Relaxed structures from a DFT study of these cases:
- a 2-atom Mo cluster on Mo(110)
- a single Mo adatom on Mo(110)
- a 3-atom Mo cluster on Mo(110)
- a 4-atom Mo cluster on Mo(110)
- a 5-atom Mo cluster on Mo(110)
- a 6-atom Mo cluster on Mo(110)

They can include metastable forms and reference structures, such as a clean host or a free molecule. Learned potentials proposed many of the starting structures, and made any amorphous part.

A slab (Mo99), relaxed in PBEsol with the first 48 atoms held:
99
Lattice="10.8412 -7.6659 0 7.2275 10.2212 0 0 0 25.0901" pbc="T T F"
Mo 7.227 -5.111 1.991
Mo 9.938 -5.111 1.991
Mo 3.614 -2.555 1.991
Mo 6.324 -2.555 1.991
Mo 9.034 -2.555 1.991
Mo 11.745 -2.555 1.991
Mo 0 0 1.991
Mo 2.71 0 1.991
Mo 5.42 0 1.991
Mo 8.13 0 1.991
Mo 10.841 0 1.991
Mo 13.552 0 1.991
Mo 1.807 2.555 1.991
Mo 4.517 2.555 1.991
Mo 7.227 2.555 1.991
Mo 9.937 2.555 1.991
Mo 12.649 2.555 1.991
Mo 15.359 2.555 1.991
Mo 3.614 5.111 1.991
Mo 6.324 5.111 1.991
Mo 9.035 5.111 1.991
Mo 11.745 5.111 1.991
Mo 5.42 7.666 1.991
Mo 8.13 7.666 1.991
Mo 9.034 -6.388 4.205
Mo 5.42 -3.833 4.205
Mo 8.13 -3.833 4.205
Mo 10.841 -3.833 4.205
Mo 1.807 -1.277 4.205
Mo 4.517 -1.277 4.205
Mo 7.227 -1.278 4.205
Mo 9.938 -1.278 4.205
Mo 12.649 -1.277 4.205
Mo 0.903 1.277 4.205
Mo 3.614 1.277 4.205
Mo 6.324 1.277 4.205
Mo 9.034 1.277 4.205
Mo 11.745 1.277 4.205
Mo 14.455 1.277 4.205
Mo 2.71 3.833 4.205
Mo 5.42 3.833 4.205
Mo 8.13 3.833 4.205
Mo 10.841 3.833 4.205
Mo 13.552 3.833 4.205
Mo 4.517 6.388 4.205
Mo 7.227 6.388 4.205
Mo 9.938 6.388 4.205
Mo 6.324 8.944 4.205
Mo 7.244 -5.102 6.405
Mo 9.943 -5.114 6.42
Mo 9.04 -2.562 6.428
Mo 11.748 -2.557 6.425
Mo 3.616 -2.537 6.405
Mo 6.329 -2.548 6.436
Mo 2.706 0.004 6.42
Mo 5.412 0.003 6.428
Mo 8.121 -0.015 6.408
Mo 10.822 -0.012 6.407
Mo 13.549 -0.007 6.429
Mo 7.222 2.534 6.407
Mo 1.806 2.554 6.413
Mo 4.515 2.558 6.425
Mo 9.94 2.558 6.409
Mo 12.654 2.553 6.416
Mo 15.363 2.558 6.429
Mo 3.614 5.111 6.416
Mo 6.318 5.106 6.429
Mo 9.03 5.115 6.416
Mo 11.767 5.142 6.408
Mo 5.42 7.665 6.426
Mo 8.132 7.671 6.429
Mo 7.222 10.213 6.419
Mo 8.14 -3.863 8.527
Mo 5.438 -3.808 8.537
Mo 10.847 -3.844 8.541
Mo 4.486 -1.279 8.527
Mo 9.952 -1.277 8.529
Mo 7.255 -1.239 8.522
Mo 0.897 1.269 8.536
Mo 3.601 1.28 8.541
Mo 6.32 1.292 8.529
Mo 2.696 3.812 8.54
Mo 12.676 -1.296 8.566
Mo 11.776 1.238 8.646
Mo 9.065 1.321 8.598
Mo 14.481 1.255 8.613
Mo 8.083 3.849 8.646
Mo 13.531 3.814 8.611
Mo 16.27 3.821 8.553
Mo 5.394 3.853 8.566
Mo 10.873 3.878 8.615
Mo 4.516 6.387 8.565
Mo 7.197 6.405 8.613
Mo 9.927 6.362 8.611
Mo 6.31 8.924 8.574
Mo 9.02 8.948 8.553
Mo 10 2.643 10.528
Mo 12.553 2.56 10.49
Mo 9.07 5.023 10.49

A slab (Mo100), relaxed in r2SCAN+rVV10 with the first 48 atoms held:
100
Lattice="10.8887 -7.6995 0 7.2591 10.266 0 0 0 25.2" pbc="T T F"
Mo 7.259 -5.133 2
Mo 9.981 -5.133 2
Mo 3.63 -2.566 2
Mo 6.352 -2.566 2
Mo 9.074 -2.566 2
Mo 11.796 -2.566 2
Mo 0 0 2
Mo 2.722 0 2
Mo 5.444 0 2
Mo 8.166 0 2
Mo 10.889 0 2
Mo 13.611 0 2
Mo 1.815 2.566 2
Mo 4.537 2.566 2
Mo 7.259 2.566 2
Mo 9.981 2.566 2
Mo 12.704 2.566 2
Mo 15.426 2.566 2
Mo 3.63 5.133 2
Mo 6.352 5.133 2
Mo 9.074 5.133 2
Mo 11.796 5.133 2
Mo 5.444 7.7 2
Mo 8.166 7.7 2
Mo 9.074 -6.416 4.223
Mo 5.444 -3.85 4.223
Mo 8.166 -3.85 4.223
Mo 10.889 -3.85 4.223
Mo 1.815 -1.283 4.223
Mo 4.537 -1.283 4.223
Mo 7.259 -1.283 4.223
Mo 9.981 -1.283 4.223
Mo 12.704 -1.283 4.223
Mo 0.907 1.283 4.223
Mo 3.63 1.283 4.223
Mo 6.352 1.283 4.223
Mo 9.074 1.283 4.223
Mo 11.796 1.283 4.223
Mo 14.518 1.283 4.223
Mo 2.722 3.85 4.223
Mo 5.444 3.85 4.223
Mo 8.166 3.85 4.223
Mo 10.889 3.85 4.223
Mo 13.611 3.85 4.223
Mo 4.537 6.416 4.223
Mo 7.259 6.416 4.223
Mo 9.981 6.416 4.223
Mo 6.352 8.983 4.223
Mo 7.259 -5.133 6.449
Mo 9.074 -2.567 6.446
Mo 3.642 -2.547 6.446
Mo 0.014 0.018 6.446
Mo 2.737 0.021 6.45
Mo 10.889 0 6.449
Mo 16.325 0.006 6.449
Mo 4.522 2.546 6.45
Mo 7.245 2.548 6.446
Mo 3.617 5.114 6.446
Mo 6.34 5.117 6.415
Mo 9.082 5.127 6.448
Mo 8.178 7.715 6.414
Mo 9.981 -5.129 6.452
Mo 12.693 -5.125 6.463
Mo 6.355 -2.566 6.452
Mo 11.792 -2.567 6.452
Mo 5.455 -0.008 6.463
Mo 8.167 -0.004 6.452
Mo 13.605 -0.004 6.459
Mo 9.979 2.559 6.459
Mo 12.703 2.566 6.464
Mo 15.428 2.574 6.459
Mo 11.802 5.137 6.459
Mo 11.766 -6.42 8.59
Mo 8.168 -3.848 8.582
Mo 10.877 -3.841 8.592
Mo 13.605 -3.82 8.59
Mo 4.543 -1.313 8.59
Mo 7.272 -1.292 8.592
Mo 9.981 -1.284 8.582
Mo 12.705 -1.265 8.601
Mo 3.629 1.283 8.558
Mo 6.382 1.287 8.59
Mo 9.09 1.29 8.601
Mo 11.8 1.288 8.618
Mo 14.483 1.308 8.641
Mo 10.924 3.825 8.641
Mo 13.608 3.845 8.618
Mo 16.317 3.843 8.601
Mo 5.458 3.869 8.615
Mo 7.259 6.416 8.596
Mo 12.703 6.399 8.601
Mo 9.061 8.964 8.615
Mo 15.409 -1.263 8.683
Mo 17.216 1.292 8.683
Mo 8.191 3.841 8.683
Mo 9.998 6.396 8.683
Mo 6.399 5.201 10.626
Mo 8.119 7.632 10.626
Mo 8.949 5.222 10.659
Mo 5.57 7.611 10.659

A slab (Mo100), relaxed in r2SCAN+rVV10 with the first 48 atoms held:
100
Lattice="10.8887 -7.6995 0 7.2591 10.266 0 0 0 25.2" pbc="T T F"
Mo 7.259 -5.133 2
Mo 9.981 -5.133 2
Mo 3.63 -2.566 2
Mo 6.352 -2.566 2
Mo 9.074 -2.566 2
Mo 11.796 -2.566 2
Mo 0 0 2
Mo 2.722 0 2
Mo 5.444 0 2
Mo 8.166 0 2
Mo 10.889 0 2
Mo 13.611 0 2
Mo 1.815 2.566 2
Mo 4.537 2.566 2
Mo 7.259 2.566 2
Mo 9.981 2.566 2
Mo 12.704 2.566 2
Mo 15.426 2.566 2
Mo 3.63 5.133 2
Mo 6.352 5.133 2
Mo 9.074 5.133 2
Mo 11.796 5.133 2
Mo 5.444 7.7 2
Mo 8.166 7.7 2
Mo 9.074 -6.416 4.223
Mo 5.444 -3.85 4.223
Mo 8.166 -3.85 4.223
Mo 10.889 -3.85 4.223
Mo 1.815 -1.283 4.223
Mo 4.537 -1.283 4.223
Mo 7.259 -1.283 4.223
Mo 9.981 -1.283 4.223
Mo 12.704 -1.283 4.223
Mo 0.907 1.283 4.223
Mo 3.63 1.283 4.223
Mo 6.352 1.283 4.223
Mo 9.074 1.283 4.223
Mo 11.796 1.283 4.223
Mo 14.518 1.283 4.223
Mo 2.722 3.85 4.223
Mo 5.444 3.85 4.223
Mo 8.166 3.85 4.223
Mo 10.889 3.85 4.223
Mo 13.611 3.85 4.223
Mo 4.537 6.416 4.223
Mo 7.259 6.416 4.223
Mo 9.981 6.416 4.223
Mo 6.352 8.983 4.223
Mo 9.964 -5.142 6.447
Mo 6.355 -2.591 6.422
Mo 9.06 -2.557 6.443
Mo 11.799 -2.548 6.447
Mo 8.191 0.005 6.422
Mo 10.908 0.021 6.44
Mo 16.331 0.002 6.448
Mo 1.828 2.557 6.449
Mo 6.349 5.133 6.449
Mo 14.505 5.108 6.44
Mo 8.166 7.702 6.449
Mo 0.005 0.001 6.455
Mo 2.725 0 6.45
Mo 5.44 0.003 6.451
Mo 13.616 0 6.461
Mo 4.538 2.564 6.45
Mo 7.251 2.577 6.451
Mo 9.982 2.578 6.457
Mo 12.709 2.562 6.473
Mo 15.427 2.562 6.461
Mo 3.63 5.128 6.455
Mo 9.066 5.139 6.456
Mo 11.785 5.128 6.457
Mo 10.876 7.703 6.451
Mo 9.112 -6.426 8.614
Mo 10.998 -3.927 8.578
Mo 1.821 -1.287 8.594
Mo 4.507 -1.294 8.642
Mo 12.725 -1.316 8.614
Mo 7.198 -1.24 8.614
Mo 0.922 1.265 8.619
Mo 3.651 1.268 8.594
Mo 6.352 1.315 8.642
Mo 11.783 1.257 8.599
Mo 14.527 1.277 8.591
Mo 9.065 1.351 8.564
Mo 2.744 3.842 8.619
Mo 5.449 3.845 8.594
Mo 10.892 3.848 8.58
Mo 8.143 3.875 8.612
Mo 13.631 3.87 8.599
Mo 4.54 6.42 8.586
Mo 7.256 6.418 8.592
Mo 9.95 6.43 8.611
Mo 12.637 6.403 8.564
Mo 6.35 8.978 8.586
Mo 8.217 -3.857 8.735
Mo 10.005 -1.329 8.735
Mo 6.802 -2.767 10.559
Mo 8.506 -0.357 10.558
Mo 9.71 -3.016 10.661
Mo 8.294 -2.015 12.21

A slab (Mo100), relaxed in RPBE with the first 48 atoms held:
100
Lattice="10.9981 -7.7769 0 7.3321 10.3691 0 0 0 25.4533" pbc="T T F"
Mo 7.332 -5.185 2.02
Mo 10.081 -5.185 2.02
Mo 3.667 -2.592 2.02
Mo 6.416 -2.592 2.02
Mo 9.165 -2.592 2.02
Mo 11.915 -2.592 2.02
Mo 0 0 2.02
Mo 2.749 0 2.02
Mo 5.499 0 2.02
Mo 8.248 0 2.02
Mo 10.998 0 2.02
Mo 13.748 0 2.02
Mo 1.833 2.592 2.02
Mo 4.583 2.592 2.02
Mo 7.332 2.592 2.02
Mo 10.081 2.592 2.02
Mo 12.832 2.592 2.02
Mo 15.581 2.592 2.02
Mo 3.667 5.185 2.02
Mo 6.416 5.185 2.02
Mo 9.165 5.185 2.02
Mo 11.915 5.185 2.02
Mo 5.499 7.777 2.02
Mo 8.248 7.777 2.02
Mo 9.165 -6.481 4.265
Mo 5.499 -3.889 4.265
Mo 8.248 -3.889 4.265
Mo 10.998 -3.889 4.265
Mo 1.833 -1.296 4.265
Mo 4.583 -1.296 4.265
Mo 7.332 -1.296 4.265
Mo 10.081 -1.296 4.265
Mo 12.832 -1.296 4.265
Mo 0.916 1.296 4.265
Mo 3.667 1.296 4.265
Mo 6.416 1.296 4.265
Mo 9.165 1.296 4.265
Mo 11.915 1.296 4.265
Mo 14.664 1.296 4.265
Mo 2.749 3.889 4.265
Mo 5.499 3.889 4.265
Mo 8.248 3.889 4.265
Mo 10.998 3.889 4.265
Mo 13.748 3.889 4.265
Mo 4.583 6.48 4.265
Mo 7.332 6.48 4.265
Mo 10.081 6.48 4.265
Mo 6.416 9.073 4.265
Mo 10.08 -5.181 6.518
Mo 12.821 -5.177 6.527
Mo 3.676 -2.57 6.509
Mo 6.419 -2.592 6.518
Mo 9.165 -2.592 6.51
Mo 11.911 -2.592 6.518
Mo 0.018 0.017 6.509
Mo 2.765 0.022 6.512
Mo 5.51 -0.007 6.527
Mo 8.25 -0.003 6.518
Mo 10.999 0.002 6.515
Mo 13.745 -0.006 6.526
Mo 16.491 0.004 6.516
Mo 4.567 2.57 6.512
Mo 7.314 2.576 6.508
Mo 10.077 2.588 6.526
Mo 12.831 2.592 6.53
Mo 15.585 2.597 6.525
Mo 3.656 5.162 6.509
Mo 6.404 5.168 6.474
Mo 9.171 5.18 6.516
Mo 11.918 5.19 6.526
Mo 14.663 5.183 6.515
Mo 8.26 7.793 6.474
Mo 3.666 1.296 8.634
Mo 11.886 -6.487 8.663
Mo 8.251 -3.885 8.661
Mo 10.984 -3.879 8.669
Mo 13.744 -3.859 8.663
Mo 4.586 -1.326 8.663
Mo 7.346 -1.306 8.669
Mo 10.079 -1.3 8.661
Mo 12.836 -1.28 8.678
Mo 6.444 1.302 8.663
Mo 9.179 1.306 8.678
Mo 11.917 1.299 8.695
Mo 14.63 1.32 8.72
Mo 5.513 3.909 8.706
Mo 11.032 3.864 8.72
Mo 13.745 3.884 8.695
Mo 16.483 3.878 8.678
Mo 7.332 6.481 8.685
Mo 12.826 6.465 8.678
Mo 9.151 9.052 8.706
Mo 15.566 -1.279 8.768
Mo 17.392 1.304 8.768
Mo 8.27 3.881 8.768
Mo 10.096 6.463 8.768
Mo 6.461 5.25 10.737
Mo 8.203 7.712 10.737
Mo 9.027 5.282 10.768
Mo 5.636 7.679 10.768

A slab (Mo100), relaxed in PBEsol with the first 48 atoms held:
100
Lattice="10.8412 -7.6659 0 7.2275 10.2212 0 0 0 25.0901" pbc="T T F"
Mo 7.227 -5.111 1.991
Mo 9.938 -5.111 1.991
Mo 3.614 -2.555 1.991
Mo 6.324 -2.555 1.991
Mo 9.034 -2.555 1.991
Mo 11.745 -2.555 1.991
Mo 0 0 1.991
Mo 2.71 0 1.991
Mo 5.42 0 1.991
Mo 8.13 0 1.991
Mo 10.841 0 1.991
Mo 13.552 0 1.991
Mo 1.807 2.555 1.991
Mo 4.517 2.555 1.991
Mo 7.227 2.555 1.991
Mo 9.937 2.555 1.991
Mo 12.649 2.555 1.991
Mo 15.359 2.555 1.991
Mo 3.614 5.111 1.991
Mo 6.324 5.111 1.991
Mo 9.035 5.111 1.991
Mo 11.745 5.111 1.991
Mo 5.42 7.666 1.991
Mo 8.13 7.666 1.991
Mo 9.034 -6.388 4.205
Mo 5.42 -3.833 4.205
Mo 8.13 -3.833 4.205
Mo 10.841 -3.833 4.205
Mo 1.807 -1.277 4.205
Mo 4.517 -1.277 4.205
Mo 7.227 -1.278 4.205
Mo 9.938 -1.278 4.205
Mo 12.649 -1.277 4.205
Mo 0.903 1.277 4.205
Mo 3.614 1.277 4.205
Mo 6.324 1.277 4.205
Mo 9.034 1.277 4.205
Mo 11.745 1.277 4.205
Mo 14.455 1.277 4.205
Mo 2.71 3.833 4.205
Mo 5.42 3.833 4.205
Mo 8.13 3.833 4.205
Mo 10.841 3.833 4.205
Mo 13.552 3.833 4.205
Mo 4.517 6.388 4.205
Mo 7.227 6.388 4.205
Mo 9.938 6.388 4.205
Mo 6.324 8.944 4.205
Mo 9.936 -5.109 6.422
Mo 12.639 -5.104 6.432
Mo 6.326 -2.557 6.422
Mo 9.034 -2.555 6.413
Mo 11.742 -2.554 6.422
Mo 3.621 -2.539 6.415
Mo 0.013 0.012 6.415
Mo 2.724 0.019 6.421
Mo 5.43 -0.007 6.432
Mo 8.133 -0.002 6.422
Mo 10.844 0.003 6.417
Mo 13.548 -0.002 6.428
Mo 16.253 0.006 6.419
Mo 4.504 2.537 6.421
Mo 7.215 2.543 6.415
Mo 9.937 2.551 6.427
Mo 12.648 2.555 6.434
Mo 15.36 2.56 6.427
Mo 3.606 5.095 6.415
Mo 6.314 5.096 6.378
Mo 9.043 5.104 6.419
Mo 11.748 5.113 6.428
Mo 14.453 5.107 6.417
Mo 8.141 7.681 6.378
Mo 11.717 -6.387 8.543
Mo 8.134 -3.829 8.537
Mo 10.83 -3.825 8.548
Mo 13.541 -3.808 8.543
Mo 4.528 -1.303 8.543
Mo 7.239 -1.286 8.548
Mo 9.934 -1.282 8.537
Mo 3.614 1.278 8.519
Mo 6.351 1.276 8.543
Mo 7.227 6.388 8.54
Mo 12.647 -1.263 8.557
Mo 15.336 -1.265 8.634
Mo 9.048 1.282 8.557
Mo 11.744 1.277 8.573
Mo 14.419 1.303 8.596
Mo 17.146 1.294 8.634
Mo 5.428 3.843 8.58
Mo 8.15 3.817 8.634
Mo 10.877 3.807 8.596
Mo 13.552 3.833 8.573
Mo 16.248 3.829 8.557
Mo 9.96 6.376 8.634
Mo 12.649 6.374 8.557
Mo 9.027 8.934 8.58
Mo 6.367 5.172 10.568
Mo 8.895 5.209 10.597
Mo 5.559 7.567 10.596
Mo 8.088 7.605 10.568

A slab (Mo100), relaxed in RPBE with the first 48 atoms held:
100
Lattice="10.9981 -7.7769 0 7.3321 10.3691 0 0 0 25.4533" pbc="T T F"
Mo 7.332 -5.185 2.02
Mo 10.081 -5.185 2.02
Mo 3.667 -2.592 2.02
Mo 6.416 -2.592 2.02
Mo 9.165 -2.592 2.02
Mo 11.915 -2.592 2.02
Mo 0 0 2.02
Mo 2.749 0 2.02
Mo 5.499 0 2.02
Mo 8.248 0 2.02
Mo 10.998 0 2.02
Mo 13.748 0 2.02
Mo 1.833 2.592 2.02
Mo 4.583 2.592 2.02
Mo 7.332 2.592 2.02
Mo 10.081 2.592 2.02
Mo 12.832 2.592 2.02
Mo 15.581 2.592 2.02
Mo 3.667 5.185 2.02
Mo 6.416 5.185 2.02
Mo 9.165 5.185 2.02
Mo 11.915 5.185 2.02
Mo 5.499 7.777 2.02
Mo 8.248 7.777 2.02
Mo 9.165 -6.481 4.265
Mo 5.499 -3.889 4.265
Mo 8.248 -3.889 4.265
Mo 10.998 -3.889 4.265
Mo 1.833 -1.296 4.265
Mo 4.583 -1.296 4.265
Mo 7.332 -1.296 4.265
Mo 10.081 -1.296 4.265
Mo 12.832 -1.296 4.265
Mo 0.916 1.296 4.265
Mo 3.667 1.296 4.265
Mo 6.416 1.296 4.265
Mo 9.165 1.296 4.265
Mo 11.915 1.296 4.265
Mo 14.664 1.296 4.265
Mo 2.749 3.889 4.265
Mo 5.499 3.889 4.265
Mo 8.248 3.889 4.265
Mo 10.998 3.889 4.265
Mo 13.748 3.889 4.265
Mo 4.583 6.48 4.265
Mo 7.332 6.48 4.265
Mo 10.081 6.48 4.265
Mo 6.416 9.073 4.265
Mo 10.059 -5.191 6.512
Mo 6.421 -2.619 6.487
Mo 9.148 -2.58 6.513
Mo 11.913 -2.569 6.512
Mo 0.006 0.002 6.519
Mo 2.753 0.001 6.516
Mo 5.496 0.002 6.519
Mo 8.276 0.004 6.488
Mo 11.016 0.02 6.505
Mo 13.753 0 6.525
Mo 16.495 0.002 6.513
Mo 1.844 2.585 6.515
Mo 4.582 2.589 6.516
Mo 7.325 2.602 6.517
Mo 10.083 2.603 6.519
Mo 12.837 2.588 6.535
Mo 15.582 2.587 6.525
Mo 3.666 5.178 6.519
Mo 6.413 5.184 6.514
Mo 9.158 5.19 6.521
Mo 11.905 5.179 6.519
Mo 14.651 5.161 6.505
Mo 8.249 7.779 6.514
Mo 10.986 7.78 6.517
Mo 9.161 1.362 8.646
Mo 11.002 3.886 8.65
Mo 12.767 6.462 8.646
Mo 9.202 -6.49 8.686
Mo 11.097 -3.959 8.657
Mo 1.839 -1.3 8.673
Mo 4.549 -1.312 8.719
Mo 7.267 -1.25 8.708
Mo 12.852 -1.328 8.686
Mo 0.929 1.281 8.694
Mo 3.686 1.282 8.671
Mo 6.419 1.333 8.719
Mo 11.901 1.265 8.672
Mo 14.672 1.29 8.665
Mo 2.768 3.882 8.694
Mo 5.504 3.884 8.673
Mo 8.226 3.914 8.687
Mo 13.772 3.911 8.672
Mo 4.587 6.483 8.663
Mo 7.328 6.483 8.67
Mo 10.05 6.493 8.687
Mo 6.415 9.069 8.663
Mo 8.3 -3.889 8.845
Mo 10.099 -1.344 8.845
Mo 6.869 -2.779 10.677
Mo 8.576 -0.366 10.677
Mo 9.794 -3.038 10.799
Mo 8.364 -2.027 12.367

A slab (Mo100), relaxed in PBEsol with the first 48 atoms held:
100
Lattice="10.8412 -7.6659 0 7.2275 10.2212 0 0 0 25.0901" pbc="T T F"
Mo 7.227 -5.111 1.991
Mo 9.938 -5.111 1.991
Mo 3.614 -2.555 1.991
Mo 6.324 -2.555 1.991
Mo 9.034 -2.555 1.991
Mo 11.745 -2.555 1.991
Mo 0 0 1.991
Mo 2.71 0 1.991
Mo 5.42 0 1.991
Mo 8.13 0 1.991
Mo 10.841 0 1.991
Mo 13.552 0 1.991
Mo 1.807 2.555 1.991
Mo 4.517 2.555 1.991
Mo 7.227 2.555 1.991
Mo 9.937 2.555 1.991
Mo 12.649 2.555 1.991
Mo 15.359 2.555 1.991
Mo 3.614 5.111 1.991
Mo 6.324 5.111 1.991
Mo 9.035 5.111 1.991
Mo 11.745 5.111 1.991
Mo 5.42 7.666 1.991
Mo 8.13 7.666 1.991
Mo 9.034 -6.388 4.205
Mo 5.42 -3.833 4.205
Mo 8.13 -3.833 4.205
Mo 10.841 -3.833 4.205
Mo 1.807 -1.277 4.205
Mo 4.517 -1.277 4.205
Mo 7.227 -1.278 4.205
Mo 9.938 -1.278 4.205
Mo 12.649 -1.277 4.205
Mo 0.903 1.277 4.205
Mo 3.614 1.277 4.205
Mo 6.324 1.277 4.205
Mo 9.034 1.277 4.205
Mo 11.745 1.277 4.205
Mo 14.455 1.277 4.205
Mo 2.71 3.833 4.205
Mo 5.42 3.833 4.205
Mo 8.13 3.833 4.205
Mo 10.841 3.833 4.205
Mo 13.552 3.833 4.205
Mo 4.517 6.388 4.205
Mo 7.227 6.388 4.205
Mo 9.938 6.388 4.205
Mo 6.324 8.944 4.205
Mo 9.919 -5.117 6.415
Mo 6.328 -2.578 6.393
Mo 9.021 -2.546 6.413
Mo 11.744 -2.536 6.415
Mo 0.007 0.003 6.422
Mo 2.713 0.001 6.418
Mo 5.415 0.004 6.421
Mo 8.154 0.004 6.393
Mo 10.856 0.018 6.411
Mo 13.556 -0.001 6.429
Mo 16.259 0.002 6.416
Mo 1.818 2.548 6.419
Mo 4.517 2.553 6.418
Mo 7.221 2.564 6.421
Mo 9.938 2.564 6.425
Mo 12.654 2.551 6.439
Mo 15.361 2.552 6.429
Mo 3.613 5.103 6.422
Mo 6.321 5.11 6.416
Mo 9.028 5.115 6.424
Mo 11.736 5.107 6.426
Mo 14.443 5.09 6.411
Mo 8.13 7.669 6.416
Mo 10.831 7.669 6.422
Mo 10.943 -3.904 8.535
Mo 3.632 1.265 8.548
Mo 9.027 1.342 8.532
Mo 14.461 1.274 8.546
Mo 10.844 3.831 8.532
Mo 4.522 6.392 8.538
Mo 7.225 6.39 8.546
Mo 12.585 6.374 8.532
Mo 6.322 8.938 8.539
Mo 9.071 -6.402 8.566
Mo 1.811 -1.28 8.551
Mo 4.478 -1.291 8.596
Mo 12.673 -1.307 8.566
Mo 7.163 -1.232 8.566
Mo 0.918 1.257 8.572
Mo 6.323 1.319 8.596
Mo 11.735 1.25 8.551
Mo 2.735 3.826 8.572
Mo 5.425 3.83 8.551
Mo 8.109 3.862 8.563
Mo 13.574 3.851 8.551
Mo 9.903 6.399 8.563
Mo 8.18 -3.839 8.699
Mo 9.959 -1.322 8.699
Mo 6.762 -2.747 10.51
Mo 8.458 -0.349 10.51
Mo 9.659 -2.997 10.618
Mo 8.244 -1.997 12.161

A slab (Mo101), relaxed in r2SCAN+rVV10 with the first 48 atoms held:
101
Lattice="10.8887 -7.6995 0 7.2591 10.266 0 0 0 25.2" pbc="T T F"
Mo 7.259 -5.133 2
Mo 9.981 -5.133 2
Mo 3.63 -2.566 2
Mo 6.352 -2.566 2
Mo 9.074 -2.566 2
Mo 11.796 -2.566 2
Mo 0 0 2
Mo 2.722 0 2
Mo 5.444 0 2
Mo 8.166 0 2
Mo 10.889 0 2
Mo 13.611 0 2
Mo 1.815 2.566 2
Mo 4.537 2.566 2
Mo 7.259 2.566 2
Mo 9.981 2.566 2
Mo 12.704 2.566 2
Mo 15.426 2.566 2
Mo 3.63 5.133 2
Mo 6.352 5.133 2
Mo 9.074 5.133 2
Mo 11.796 5.133 2
Mo 5.444 7.7 2
Mo 8.166 7.7 2
Mo 9.074 -6.416 4.223
Mo 5.444 -3.85 4.223
Mo 8.166 -3.85 4.223
Mo 10.889 -3.85 4.223
Mo 1.815 -1.283 4.223
Mo 4.537 -1.283 4.223
Mo 7.259 -1.283 4.223
Mo 9.981 -1.283 4.223
Mo 12.704 -1.283 4.223
Mo 0.907 1.283 4.223
Mo 3.63 1.283 4.223
Mo 6.352 1.283 4.223
Mo 9.074 1.283 4.223
Mo 11.796 1.283 4.223
Mo 14.518 1.283 4.223
Mo 2.722 3.85 4.223
Mo 5.444 3.85 4.223
Mo 8.166 3.85 4.223
Mo 10.889 3.85 4.223
Mo 13.611 3.85 4.223
Mo 4.537 6.416 4.223
Mo 7.259 6.416 4.223
Mo 9.981 6.416 4.223
Mo 6.352 8.983 4.223
Mo 10.899 -7.682 6.419
Mo 12.714 -5.112 6.45
Mo 2.746 0.032 6.442
Mo 5.464 0.013 6.432
Mo 8.172 -0.004 6.449
Mo 10.884 -0.002 6.449
Mo 13.602 -0.015 6.444
Mo 6.331 5.114 6.444
Mo 9.053 5.114 6.438
Mo 5.439 7.686 6.419
Mo 8.172 7.695 6.441
Mo 7.257 -5.125 6.465
Mo 9.991 -5.116 6.453
Mo 3.637 -2.568 6.451
Mo 6.355 -2.56 6.457
Mo 9.069 -2.566 6.45
Mo 11.784 -2.559 6.463
Mo 14.501 -2.583 6.451
Mo 4.545 2.567 6.468
Mo 7.263 2.56 6.459
Mo 9.984 2.563 6.454
Mo 12.698 2.562 6.458
Mo 15.419 2.571 6.456
Mo 11.792 5.125 6.47
Mo 11.776 -6.427 8.626
Mo 8.139 -3.86 8.616
Mo 10.857 -3.843 8.59
Mo 13.605 -3.838 8.561
Mo 7.266 -1.298 8.593
Mo 9.974 -1.281 8.589
Mo 12.703 -1.253 8.587
Mo 15.428 -1.265 8.617
Mo 6.366 1.249 8.572
Mo 3.634 1.3 8.591
Mo 9.07 1.275 8.589
Mo 11.797 1.296 8.591
Mo 8.181 3.848 8.58
Mo 10.921 3.838 8.63
Mo 5.478 3.87 8.585
Mo 13.584 3.874 8.648
Mo 6.361 8.975 8.612
Mo 1.836 -1.25 8.68
Mo 4.507 -1.3 8.652
Mo 14.502 1.297 8.689
Mo 16.315 3.857 8.698
Mo 7.282 6.417 8.677
Mo 10.009 6.376 8.683
Mo 12.723 6.401 8.692
Mo 10.879 7.654 10.52
Mo 16.323 0.08 10.635
Mo 8.168 7.777 10.621
Mo 7.232 10.197 10.639
Mo 15.577 2.437 10.682
